Relaxed structures from a DFT study of Mg in place of Zn paired with a vacancy of O at the 180° domain wall on (21-30) in wurtzite ZnO

They can include metastable forms and reference structures, such as a clean host or a free molecule. Learned potentials proposed many of the starting structures, and made any amorphous part.

The defect with the wall at one place (MgO107Zn107), relaxed in r2SCAN+rVV10:
215
Lattice="10.3901 0 0 0 8.5351 0 -0.0003 3.0373 28.6637" pbc="T T T"
O 2.863 0.245 0.387
O 8.056 0.243 0.387
Zn 4.893 0.259 0.4
Zn 10.087 0.259 0.396
O 0.264 2.072 0.752
Zn 2.295 2.055 0.758
O 5.461 2.072 0.756
Zn 7.491 2.055 0.76
O 2.862 5.736 1.465
Zn 4.89 5.742 1.483
O 8.055 5.734 1.467
Zn 10.083 5.742 1.478
O 0.286 7.57 1.797
Zn 2.262 7.561 1.786
O 5.482 7.57 1.801
Zn 7.458 7.561 1.79
O 2.883 2.685 2.506
Zn 4.857 2.688 2.505
O 8.077 2.685 2.511
Zn 10.05 2.688 2.5
O 0.285 4.514 2.866
Zn 2.261 4.515 2.858
O 5.482 4.515 2.873
Zn 7.456 4.515 2.867
O 2.881 8.173 3.558
Zn 4.853 8.178 3.568
O 8.074 8.172 3.564
Zn 10.047 8.178 3.563
O 0.283 1.471 3.917
Zn 2.257 1.465 3.918
O 5.479 1.472 3.923
Zn 7.452 1.466 3.927
O 2.883 5.118 4.627
Zn 4.856 5.12 4.64
O 8.075 5.115 4.64
Zn 10.048 5.121 4.631
O 0.285 6.953 4.967
Zn 2.26 6.951 4.966
O 5.48 6.955 4.974
Zn 7.455 6.952 4.975
O 2.885 2.073 5.679
Zn 4.859 2.077 5.688
O 8.076 2.074 5.692
Zn 10.051 2.074 5.68
O 0.285 3.904 6.039
Zn 2.26 3.902 6.039
O 5.483 3.906 6.052
Zn 7.457 3.905 6.064
O 2.885 7.557 6.73
Zn 4.859 7.559 6.739
O 8.077 7.556 6.744
Zn 10.052 7.557 6.731
O 0.288 0.851 7.085
Zn 2.262 0.851 7.087
O 5.482 0.855 7.098
Zn 7.456 0.853 7.105
O 2.889 4.508 7.802
Zn 4.865 4.509 7.822
O 8.074 4.504 7.84
Zn 10.05 4.508 7.803
O 0.286 6.34 8.141
Zn 2.26 6.338 8.138
O 5.483 6.346 8.153
Zn 7.455 6.346 8.161
O 2.886 1.455 8.85
Zn 10.057 1.457 8.846
Zn 4.859 1.462 8.861
O 8.084 1.455 8.869
O 0.291 3.284 9.203
Zn 2.265 3.284 9.206
O 5.486 3.287 9.232
Zn 7.456 3.275 9.256
O 2.889 6.948 9.902
Zn 10.058 6.942 9.908
Zn 4.863 6.957 9.92
O 8.081 6.964 9.93
O 0.29 8.77 10.258
Zn 2.265 8.773 10.267
O 5.489 8.785 10.278
Zn 7.461 8.8 10.308
O 2.911 3.892 10.968
Zn 4.888 3.895 11.012
O 8.075 3.858 11.045
Zn 10.054 3.882 10.97
O 0.265 5.707 11.289
Zn 2.291 5.713 11.282
O 5.475 5.727 11.299
Zn 7.501 5.707 11.293
O 2.896 9.396 12.003
Zn 4.926 9.428 12.032
Zn 10.073 9.402 11.996
O 8.039 9.433 12.07
Zn 2.304 2.661 12.347
O 0.275 2.664 12.357
O 5.519 2.697 12.428
Zn 7.545 2.719 12.564
Zn 0.272 6.314 13.162
O 2.313 6.319 13.15
Zn 5.51 6.338 13.161
O 7.541 6.261 13.185
Zn 2.891 8.128 13.506
O 4.925 8.139 13.514
Zn 8.099 8.085 13.525
O 10.12 8.135 13.495
Mg 0.339 3.287 14.202
O 2.309 3.293 14.209
Zn 5.715 3.322 14.289
Zn 8.048 4.857 14.485
Zn 2.963 5.093 14.524
O 4.932 5.086 14.544
O 10.03 5.068 14.521
Zn 0.309 8.802 15.239
O 2.291 8.796 15.239
Zn 5.542 8.789 15.243
O 7.512 8.857 15.222
Zn 8.049 2.236 15.389
Zn 2.964 2.077 15.575
O 4.932 2.093 15.581
O 10.03 2.084 15.555
O 7.513 5.715 16.22
Zn 0.306 5.729 16.258
O 2.289 5.729 16.271
Zn 5.542 5.745 16.306
Zn 2.916 7.554 16.634
O 4.896 7.564 16.638
Zn 8.12 7.564 16.589
O 10.092 7.555 16.632
Zn 0.304 2.668 17.318
O 2.287 2.677 17.33
O 7.509 2.69 17.262
Zn 5.539 2.692 17.362
Zn 2.911 4.509 17.682
O 4.891 4.516 17.694
Zn 8.125 4.52 17.665
O 10.098 4.509 17.683
Zn 0.326 8.162 18.393
O 2.301 8.167 18.397
Zn 5.524 8.171 18.401
O 7.496 8.159 18.363
Zn 2.918 10.001 18.742
O 4.897 10.002 18.748
Zn 8.118 10.001 18.684
O 10.091 9.994 18.74
Zn 0.33 5.118 19.444
O 7.497 5.119 19.429
O 2.304 5.119 19.45
Zn 5.522 5.123 19.456
Zn 2.926 6.949 19.807
O 10.094 6.947 19.805
O 4.901 6.953 19.81
Zn 8.12 6.953 19.787
Zn 0.326 10.605 20.5
O 2.302 10.605 20.509
Zn 5.53 10.606 20.511
O 7.504 10.601 20.467
Zn 8.123 3.898 20.841
Zn 2.928 3.9 20.859
O 4.903 3.901 20.863
O 10.096 3.901 20.857
Zn 0.33 7.56 21.565
O 2.305 7.559 21.569
Zn 5.528 7.561 21.571
O 7.502 7.559 21.554
Zn 2.929 9.39 21.921
O 4.905 9.392 21.924
Zn 8.123 9.394 21.898
O 10.097 9.391 21.919
Zn 0.332 4.51 22.618
O 2.307 4.51 22.622
Zn 5.53 4.511 22.624
O 7.504 4.507 22.608
Zn 2.931 6.34 22.979
O 4.906 6.341 22.981
Zn 8.126 6.34 22.968
O 10.1 6.341 22.978
Zn 0.332 9.997 23.683
O 2.308 9.995 23.686
Zn 5.53 9.998 23.689
O 7.506 9.995 23.671
Zn 2.934 3.292 24.029
O 4.907 3.295 24.036
Zn 8.13 3.292 24.021
O 10.102 3.295 24.032
O 2.31 6.946 24.742
O 7.506 6.944 24.734
Zn 0.336 6.951 24.739
Zn 5.533 6.951 24.742
Zn 2.936 8.774 25.094
O 4.91 8.78 25.101
Zn 8.131 8.775 25.084
O 10.103 8.78 25.097
Zn 0.333 3.901 25.8
O 2.308 3.902 25.793
Zn 5.53 3.902 25.803
O 7.504 3.901 25.787
Zn 2.933 5.729 26.159
O 4.907 5.732 26.155
Zn 8.128 5.729 26.155
O 10.101 5.731 26.152
Zn 0.331 9.391 26.87
O 2.308 9.382 26.861
Zn 5.528 9.391 26.873
O 7.504 9.381 26.855
Zn 2.901 11.209 27.181
O 4.929 11.216 27.198
Zn 8.095 11.209 27.178
O 10.122 11.216 27.194
O 2.329 6.346 27.907
O 7.525 6.344 27.906
Zn 0.299 6.364 27.901
Zn 5.495 6.363 27.904
Zn 2.898 8.159 28.262
O 4.929 8.174 28.275
Zn 8.09 8.159 28.261
O 10.12 8.174 28.271

The defect with the wall at one place (MgO107Zn107), relaxed in r2SCAN+rVV10:
215
Lattice="10.3901 0 0 0 8.5351 0 -0.0003 3.0373 28.6637" pbc="T T T"
O 2.863 0.244 0.388
O 8.056 0.242 0.387
Zn 4.893 0.259 0.4
Zn 10.087 0.258 0.397
O 0.264 2.072 0.753
Zn 2.294 2.054 0.758
O 5.461 2.072 0.755
Zn 7.491 2.054 0.76
O 2.861 5.736 1.463
Zn 4.889 5.742 1.48
O 8.054 5.734 1.465
Zn 10.082 5.743 1.477
O 0.285 7.569 1.8
Zn 2.261 7.56 1.787
O 5.481 7.57 1.801
Zn 7.457 7.56 1.79
O 2.882 2.684 2.507
Zn 4.856 2.688 2.504
O 8.075 2.684 2.511
Zn 10.049 2.688 2.502
O 0.284 4.514 2.866
Zn 2.259 4.514 2.856
O 5.48 4.515 2.87
Zn 7.455 4.515 2.864
O 2.879 8.171 3.559
Zn 4.851 8.177 3.568
O 8.072 8.171 3.565
Zn 10.045 8.176 3.566
O 0.281 1.47 3.919
Zn 2.255 1.464 3.919
O 5.477 1.471 3.923
Zn 7.45 1.465 3.927
O 2.88 5.118 4.624
Zn 4.853 5.121 4.636
O 8.072 5.116 4.637
Zn 10.045 5.122 4.629
O 0.282 6.953 4.973
Zn 2.257 6.951 4.969
O 5.478 6.955 4.974
Zn 7.452 6.952 4.978
O 2.881 2.071 5.682
Zn 4.856 2.074 5.688
O 8.074 2.072 5.693
Zn 10.048 2.072 5.682
O 0.281 3.902 6.037
Zn 2.257 3.901 6.034
O 5.479 3.904 6.046
Zn 7.453 3.904 6.058
O 2.88 7.555 6.735
Zn 4.855 7.559 6.739
O 8.075 7.555 6.746
Zn 10.049 7.557 6.738
O 0.284 0.851 7.091
Zn 2.258 0.85 7.091
O 5.479 0.854 7.099
Zn 7.453 0.852 7.106
O 2.885 4.507 7.795
Zn 4.861 4.509 7.814
O 8.07 4.504 7.832
Zn 10.044 4.507 7.798
O 0.281 6.336 8.15
Zn 2.256 6.336 8.145
O 5.48 6.344 8.153
Zn 7.453 6.346 8.167
O 2.882 1.455 8.856
Zn 4.857 1.459 8.864
O 8.08 1.455 8.873
Zn 10.055 1.455 8.856
O 0.287 3.288 9.202
Zn 2.261 3.288 9.2
O 5.482 3.288 9.224
Zn 7.453 3.279 9.248
O 2.876 6.937 9.91
Zn 10.051 6.938 9.915
Zn 4.849 6.958 9.911
O 8.075 6.957 9.935
O 0.286 8.766 10.262
Zn 2.259 8.767 10.262
O 5.479 8.783 10.282
Zn 7.45 8.793 10.3
O 2.902 3.895 10.961
Zn 4.878 3.885 11.001
O 8.073 3.864 11.033
Zn 10.05 3.882 10.967
O 0.275 5.715 11.331
Zn 2.251 5.716 11.324
O 5.482 5.723 11.303
Zn 7.451 5.711 11.321
O 2.904 9.372 12.025
Zn 10.048 9.376 12.024
Zn 4.882 9.408 12.058
O 8.068 9.418 12.075
O 0.271 2.655 12.344
Zn 2.298 2.656 12.326
O 5.516 2.688 12.412
Zn 7.54 2.719 12.536
Zn 4.904 6.356 13.049
O 2.878 6.337 13.063
O 8.005 6.272 13.107
Zn 10.032 6.333 13.082
O 0.249 8.139 13.415
Zn 2.281 8.139 13.41
Zn 7.496 8.111 13.425
O 5.469 8.158 13.428
Mg 0.344 3.28 14.188
O 2.31 3.283 14.191
Zn 5.731 3.33 14.267
Zn 8.026 4.829 14.5
O 4.958 5.077 14.548
O 10.047 5.04 14.55
Zn 2.941 5.064 14.56
O 7.54 8.87 15.24
Zn 0.266 8.807 15.27
O 2.304 8.802 15.258
Zn 5.514 8.805 15.278
Zn 8.05 2.233 15.392
Zn 2.967 2.072 15.565
O 4.936 2.107 15.571
O 10.032 2.09 15.553
O 7.517 5.716 16.211
Zn 0.307 5.725 16.256
O 2.29 5.73 16.275
Zn 5.547 5.747 16.29
O 10.091 7.548 16.638
Zn 2.916 7.558 16.628
O 4.896 7.564 16.639
Zn 8.119 7.564 16.579
Zn 0.311 2.676 17.316
O 2.294 2.684 17.323
O 7.511 2.699 17.264
Zn 5.541 2.704 17.357
Zn 2.919 4.511 17.69
O 4.896 4.527 17.692
Zn 8.13 4.527 17.665
O 10.101 4.511 17.692
Zn 0.332 8.163 18.397
O 2.305 8.167 18.398
Zn 5.529 8.174 18.404
O 7.5 8.159 18.362
Zn 2.921 10.003 18.735
O 4.9 10.006 18.739
Zn 8.121 10.002 18.678
O 10.095 9.996 18.734
Zn 0.333 5.12 19.449
O 7.5 5.123 19.429
O 2.308 5.123 19.453
Zn 5.526 5.128 19.455
O 10.097 6.95 19.808
Zn 2.93 6.953 19.809
O 4.904 6.957 19.81
Zn 8.124 6.957 19.787
Zn 0.328 10.606 20.496
O 2.305 10.607 20.503
Zn 5.532 10.608 20.505
O 7.507 10.602 20.464
Zn 8.125 3.899 20.839
Zn 2.932 3.9 20.86
O 4.907 3.903 20.861
O 10.098 3.901 20.859
Zn 0.333 7.562 21.568
O 2.307 7.561 21.571
Zn 5.531 7.564 21.572
O 7.505 7.561 21.555
Zn 2.931 9.393 21.917
O 4.907 9.396 21.919
Zn 8.126 9.397 21.895
O 10.1 9.394 21.917
Zn 0.334 4.511 22.619
O 2.309 4.511 22.622
Zn 5.532 4.512 22.623
O 7.506 4.508 22.606
Zn 2.933 6.341 22.979
O 4.908 6.342 22.98
Zn 8.128 6.341 22.967
O 10.102 6.341 22.979
Zn 0.334 9.998 23.682
O 2.31 9.997 23.684
Zn 5.532 9.999 23.686
O 7.508 9.996 23.669
Zn 2.936 3.293 24.03
O 4.91 3.297 24.035
Zn 8.131 3.293 24.021
O 10.104 3.296 24.034
O 2.312 6.946 24.743
O 7.508 6.945 24.734
Zn 0.338 6.952 24.739
Zn 5.535 6.952 24.742
Zn 2.938 8.775 25.092
O 4.911 8.781 25.098
Zn 8.132 8.776 25.082
O 10.105 8.781 25.096
Zn 0.334 3.902 25.801
O 2.309 3.902 25.794
Zn 5.531 3.902 25.803
O 7.505 3.901 25.787
Zn 2.934 5.729 26.159
O 4.908 5.732 26.154
Zn 8.129 5.729 26.155
O 10.102 5.732 26.153
Zn 0.332 9.392 26.869
O 2.308 9.383 26.859
Zn 5.529 9.392 26.871
O 7.505 9.382 26.853
Zn 2.902 11.209 27.181
O 4.93 11.216 27.197
Zn 8.096 11.21 27.178
O 10.123 11.216 27.196
O 2.329 6.346 27.908
O 7.526 6.344 27.906
Zn 0.299 6.364 27.902
Zn 5.495 6.363 27.904
Zn 2.898 8.159 28.26
O 4.928 8.174 28.273
Zn 8.09 8.16 28.259
O 10.12 8.174 28.27

The defect with the wall at one place (MgO107Zn107), relaxed in r2SCAN+rVV10:
215
Lattice="10.3901 0 0 0 8.5351 0 -0.0003 3.0373 28.6637" pbc="T T T"
O 2.865 0.243 0.391
O 8.056 0.242 0.391
Zn 4.896 0.258 0.4
Zn 10.086 0.258 0.403
O 0.264 2.071 0.757
Zn 2.294 2.053 0.759
O 5.462 2.072 0.753
Zn 7.491 2.055 0.762
O 2.863 5.736 1.464
Zn 4.891 5.742 1.479
O 8.054 5.734 1.47
Zn 10.081 5.742 1.483
O 0.285 7.569 1.805
Zn 2.261 7.559 1.788
O 5.482 7.569 1.801
Zn 7.458 7.561 1.796
O 2.882 2.686 2.507
Zn 4.857 2.688 2.502
O 8.076 2.684 2.514
Zn 10.049 2.688 2.505
O 0.284 4.515 2.873
Zn 2.259 4.515 2.855
O 5.482 4.514 2.868
Zn 7.456 4.515 2.871
O 2.88 8.172 3.559
Zn 4.853 8.177 3.567
O 8.073 8.171 3.571
Zn 10.045 8.177 3.571
O 0.281 1.471 3.923
Zn 2.255 1.464 3.917
O 5.478 1.47 3.918
Zn 7.451 1.466 3.931
O 2.881 5.12 4.622
Zn 4.855 5.121 4.633
O 8.073 5.115 4.646
Zn 10.045 5.122 4.636
O 0.282 6.954 4.979
Zn 2.257 6.952 4.967
O 5.479 6.954 4.972
Zn 7.454 6.952 4.987
O 2.882 2.074 5.677
Zn 4.858 2.076 5.681
O 8.074 2.073 5.697
Zn 10.047 2.074 5.685
O 0.28 3.905 6.047
Zn 2.255 3.902 6.028
O 5.483 3.904 6.04
Zn 7.456 3.905 6.073
O 2.883 7.558 6.732
Zn 4.858 7.557 6.737
Zn 10.048 7.558 6.744
O 8.074 7.553 6.758
O 0.286 0.854 7.093
Zn 2.26 0.853 7.084
O 5.479 0.853 7.089
Zn 7.453 0.853 7.112
O 2.887 4.51 7.787
Zn 4.864 4.508 7.804
Zn 10.043 4.509 7.81
O 8.069 4.503 7.851
Zn 2.255 6.336 8.136
O 5.483 6.341 8.147
O 0.28 6.34 8.157
Zn 7.457 6.347 8.186
O 2.879 1.462 8.851
Zn 4.855 1.459 8.851
O 8.084 1.454 8.875
Zn 10.056 1.459 8.856
O 0.279 3.292 9.222
Zn 2.252 3.296 9.186
O 5.492 3.283 9.204
Zn 7.465 3.275 9.281
O 2.88 6.937 9.899
Zn 4.857 6.948 9.909
Zn 10.05 6.939 9.926
O 8.074 6.956 9.961
Zn 2.251 8.76 10.241
O 0.279 8.772 10.267
O 5.488 8.776 10.253
Zn 7.459 8.806 10.315
O 2.922 3.913 10.936
Zn 4.906 3.894 10.968
Zn 10.019 3.878 10.991
O 8.047 3.837 11.083
O 0.273 5.708 11.332
Zn 2.243 5.72 11.303
O 5.492 5.729 11.305
Zn 7.463 5.7 11.347
O 2.923 9.348 12.002
Zn 4.908 9.37 12.029
Zn 10.008 9.395 12.018
O 8.038 9.451 12.092
Zn 2.317 2.63 12.242
O 0.335 2.649 12.34
O 5.463 2.678 12.41
Zn 7.487 2.756 12.699
O 2.916 6.354 13.044
Zn 4.902 6.342 13.075
Zn 10.014 6.303 13.109
O 8.04 6.238 13.157
O 0.223 8.146 13.394
O 5.494 8.15 13.419
Zn 7.523 8.101 13.423
Zn 2.248 8.156 13.382
O 2.575 3.265 14.144
Zn 4.747 3.294 14.102
Mg 0.409 3.252 14.172
Zn 7.493 4.772 14.424
O 0.318 5.138 14.487
O 5.397 5.063 14.459
Zn 2.376 5.224 14.493
O 7.574 8.902 15.227
Zn 8.077 2.297 15.31
O 2.257 8.748 15.253
Zn 0.213 8.785 15.255
Zn 5.552 8.826 15.259
O 10.095 2.106 15.549
O 4.837 2.058 15.603
Zn 2.862 1.985 15.679
O 7.537 5.715 16.201
Zn 5.522 5.746 16.293
Zn 0.305 5.753 16.336
O 2.349 5.747 16.354
O 4.922 7.574 16.623
Zn 8.095 7.566 16.565
Zn 2.948 7.573 16.651
O 10.072 7.561 16.658
O 7.53 2.693 17.217
Zn 0.276 2.681 17.341
Zn 5.566 2.696 17.312
O 2.26 2.691 17.378
Zn 8.114 4.528 17.647
Zn 2.947 4.498 17.721
O 4.919 4.513 17.688
O 10.09 4.518 17.71
Zn 0.335 8.177 18.409
O 2.31 8.183 18.411
Zn 5.532 8.18 18.401
O 7.499 8.16 18.359
O 4.912 10.018 18.728
Zn 8.108 10.007 18.658
Zn 2.937 10.009 18.772
O 10.082 9.998 18.753
O 7.507 5.12 19.425
Zn 0.338 5.122 19.467
O 2.312 5.122 19.473
Zn 5.535 5.126 19.456
Zn 2.93 6.954 19.815
O 4.905 6.956 19.802
Zn 8.129 6.957 19.779
O 10.103 6.953 19.813
Zn 0.327 10.607 20.51
O 2.304 10.611 20.527
Zn 5.537 10.611 20.5
O 7.51 10.602 20.455
Zn 8.127 3.898 20.838
Zn 2.936 3.903 20.879
O 4.91 3.904 20.861
O 10.1 3.902 20.87
O 7.507 7.558 21.55
Zn 0.334 7.563 21.575
O 2.31 7.562 21.578
Zn 5.534 7.562 21.566
Zn 2.936 9.39 21.932
O 4.912 9.396 21.915
Zn 8.125 9.396 21.889
O 10.099 9.392 21.926
Zn 0.335 4.511 22.631
O 2.31 4.513 22.637
Zn 5.536 4.512 22.625
O 7.509 4.506 22.607
Zn 2.937 6.342 22.986
O 4.911 6.343 22.977
Zn 8.129 6.341 22.966
O 10.103 6.342 22.984
Zn 0.335 9.997 23.69
O 2.311 9.996 23.694
Zn 5.535 9.998 23.684
O 7.51 9.993 23.666
Zn 2.939 3.291 24.039
O 4.912 3.295 24.035
Zn 8.132 3.291 24.022
O 10.104 3.294 24.041
O 2.313 6.946 24.748
O 7.509 6.944 24.734
Zn 0.339 6.951 24.745
Zn 5.536 6.951 24.74
Zn 2.94 8.774 25.099
O 4.913 8.78 25.097
Zn 8.133 8.776 25.082
O 10.105 8.779 25.103
Zn 0.335 3.9 25.808
O 2.31 3.902 25.8
Zn 5.533 3.9 25.804
O 7.507 3.9 25.789
Zn 2.936 5.728 26.163
O 4.91 5.731 26.153
Zn 8.13 5.729 26.155
O 10.103 5.73 26.157
Zn 0.332 9.39 26.875
O 2.308 9.381 26.864
Zn 5.531 9.391 26.871
O 7.507 9.38 26.854
Zn 2.903 11.207 27.186
O 4.931 11.214 27.198
Zn 8.097 11.209 27.182
O 10.124 11.214 27.202
O 2.329 6.345 27.91
O 7.528 6.344 27.907
Zn 0.298 6.363 27.905
Zn 5.498 6.362 27.902
Zn 2.899 8.157 28.263
O 4.929 8.173 28.272
Zn 8.091 8.16 28.263
O 10.121 8.173 28.277

The defect with the wall at one place (MgO107Zn107), relaxed in r2SCAN+rVV10:
215
Lattice="10.3901 0 0 0 8.5351 0 -0.0003 3.0373 28.6637" pbc="T T T"
O 2.865 0.242 0.388
O 8.057 0.241 0.39
Zn 4.896 0.258 0.399
Zn 10.087 0.258 0.402
O 0.265 2.071 0.757
Zn 2.295 2.051 0.759
O 5.462 2.072 0.755
Zn 7.491 2.053 0.762
O 2.861 5.735 1.464
Zn 4.889 5.742 1.481
O 8.053 5.733 1.47
Zn 10.081 5.743 1.483
O 0.284 7.569 1.804
Zn 2.26 7.559 1.786
O 5.48 7.569 1.801
Zn 7.456 7.56 1.793
O 2.879 2.685 2.507
Zn 4.853 2.688 2.502
O 8.073 2.684 2.514
Zn 10.046 2.688 2.504
O 0.281 4.514 2.872
Zn 2.256 4.514 2.856
O 5.478 4.514 2.87
Zn 7.452 4.515 2.869
O 2.874 8.172 3.558
Zn 4.847 8.178 3.565
O 8.068 8.172 3.568
Zn 10.04 8.178 3.568
O 0.276 1.471 3.922
Zn 2.249 1.464 3.917
O 5.472 1.471 3.919
Zn 7.445 1.466 3.929
O 2.873 5.12 4.625
Zn 4.847 5.122 4.633
O 8.066 5.117 4.643
Zn 10.038 5.123 4.634
O 0.274 6.955 4.975
Zn 2.25 6.952 4.966
O 5.471 6.955 4.971
Zn 7.445 6.953 4.981
O 2.873 2.075 5.678
Zn 4.847 2.076 5.681
O 8.065 2.075 5.695
Zn 10.038 2.075 5.683
O 0.272 3.905 6.045
Zn 2.247 3.903 6.034
O 5.472 3.905 6.041
Zn 7.445 3.906 6.066
O 2.871 7.559 6.731
Zn 4.846 7.56 6.734
Zn 10.037 7.561 6.737
O 8.064 7.557 6.751
O 0.273 0.855 7.093
Zn 2.247 0.853 7.085
O 5.469 0.855 7.09
Zn 7.442 0.855 7.108
O 2.871 4.511 7.795
Zn 4.848 4.511 7.804
O 8.058 4.506 7.843
Zn 10.032 4.511 7.805
Zn 2.243 6.341 8.138
O 5.469 6.343 8.144
O 0.268 6.343 8.151
Zn 7.442 6.348 8.174
O 2.867 1.462 8.848
Zn 4.842 1.461 8.851
O 8.065 1.46 8.873
Zn 10.037 1.462 8.852
O 0.269 3.293 9.216
Zn 2.246 3.292 9.201
O 5.468 3.288 9.209
Zn 7.44 3.283 9.267
O 2.865 6.947 9.901
Zn 10.033 6.95 9.913
Zn 4.841 6.95 9.904
O 8.059 6.961 9.946
O 0.269 8.78 10.266
Zn 2.245 8.775 10.256
O 5.467 8.777 10.257
Zn 7.439 8.805 10.31
O 2.875 3.897 10.963
Zn 4.856 3.888 10.976
Zn 10.02 3.898 10.968
O 8.046 3.861 11.056
O 0.262 5.728 11.323
Zn 2.237 5.725 11.303
O 5.467 5.725 11.3
Zn 7.436 5.717 11.336
O 2.879 9.383 12.013
Zn 4.86 9.39 12.02
Zn 10.013 9.389 12.014
O 8.041 9.432 12.08
Zn 2.228 2.663 12.338
O 0.251 2.681 12.386
O 5.489 2.676 12.383
Zn 7.469 2.741 12.61
O 2.88 6.343 13.058
Zn 4.859 6.326 13.07
O 8.045 6.27 13.13
Zn 10.018 6.346 13.088
O 5.479 8.149 13.412
O 0.269 8.17 13.422
Zn 2.247 8.165 13.424
Zn 7.45 8.122 13.454
O 2.819 3.287 14.118
Zn 4.782 3.286 14.121
Mg 10.108 3.303 14.142
Zn 7.495 4.827 14.396
Zn 2.279 5.132 14.444
O 5.469 5.078 14.431
O 0.246 5.114 14.464
O 2.88 8.784 15.162
Zn 4.919 8.803 15.157
Zn 10.061 8.827 15.163
O 8.032 8.89 15.154
Zn 7.499 2.251 15.299
Zn 2.294 2.042 15.533
O 0.258 2.093 15.528
O 5.473 2.083 15.488
O 7.566 5.7 16.206
O 2.327 5.729 16.307
Zn 5.542 5.727 16.277
Zn 0.296 5.761 16.317
Zn 8.062 7.541 16.602
Zn 2.925 7.526 16.671
O 4.952 7.531 16.652
O 10.098 7.563 16.656
O 7.571 2.689 17.259
Zn 0.314 2.699 17.398
O 2.34 2.687 17.377
Zn 5.551 2.681 17.354
Zn 2.962 4.505 17.687
O 4.937 4.506 17.681
Zn 8.136 4.516 17.658
O 10.112 4.523 17.709
Zn 0.343 8.174 18.395
O 2.319 8.172 18.407
Zn 5.548 8.166 18.399
O 7.517 8.159 18.375
O 4.931 9.998 18.745
Zn 8.132 10.003 18.68
Zn 2.956 9.997 18.759
O 10.106 9.995 18.766
O 7.521 5.12 19.431
Zn 0.362 5.129 19.467
O 2.334 5.121 19.456
Zn 5.549 5.123 19.451
Zn 2.948 6.95 19.817
O 4.921 6.95 19.812
Zn 8.148 6.95 19.794
O 10.12 6.955 19.815
Zn 0.351 10.605 20.524
O 2.326 10.602 20.521
Zn 5.555 10.605 20.513
O 7.527 10.6 20.471
Zn 8.145 3.897 20.84
Zn 2.951 3.899 20.864
O 4.926 3.9 20.858
O 10.119 3.903 20.866
Zn 0.35 7.562 21.577
O 2.325 7.559 21.578
Zn 5.549 7.558 21.572
O 7.522 7.557 21.558
Zn 2.951 9.388 21.932
O 4.926 9.39 21.923
Zn 8.141 9.393 21.901
O 10.115 9.39 21.933
Zn 0.35 4.51 22.629
O 2.325 4.508 22.626
Zn 5.548 4.508 22.622
O 7.522 4.505 22.609
Zn 2.949 6.337 22.985
O 4.924 6.338 22.982
Zn 8.143 6.337 22.972
O 10.116 6.339 22.985
Zn 0.348 9.996 23.697
O 2.324 9.994 23.694
Zn 5.546 9.995 23.691
O 7.521 9.992 23.675
Zn 2.95 3.29 24.034
O 4.923 3.293 24.035
Zn 8.144 3.29 24.024
O 10.116 3.294 24.04
Zn 0.349 6.949 24.746
O 2.323 6.943 24.746
Zn 5.546 6.948 24.743
O 7.519 6.942 24.737
Zn 2.949 8.77 25.099
O 4.922 8.777 25.101
Zn 8.142 8.773 25.088
O 10.114 8.777 25.106
Zn 0.343 3.9 25.808
O 2.318 3.9 25.796
Zn 5.54 3.899 25.804
O 7.515 3.899 25.789
Zn 2.943 5.725 26.163
O 4.917 5.729 26.155
Zn 8.137 5.726 26.159
O 10.11 5.729 26.157
Zn 0.338 9.389 26.878
O 2.315 9.379 26.863
Zn 5.536 9.39 26.875
O 7.512 9.379 26.857
Zn 2.908 11.206 27.183
O 4.936 11.214 27.198
Zn 8.102 11.207 27.181
O 10.129 11.214 27.201
O 2.333 6.343 27.909
O 7.531 6.342 27.909
Zn 0.303 6.363 27.906
Zn 5.501 6.362 27.904
Zn 2.902 8.155 28.263
O 4.932 8.172 28.274
Zn 8.094 8.157 28.265
O 10.124 8.173 28.278
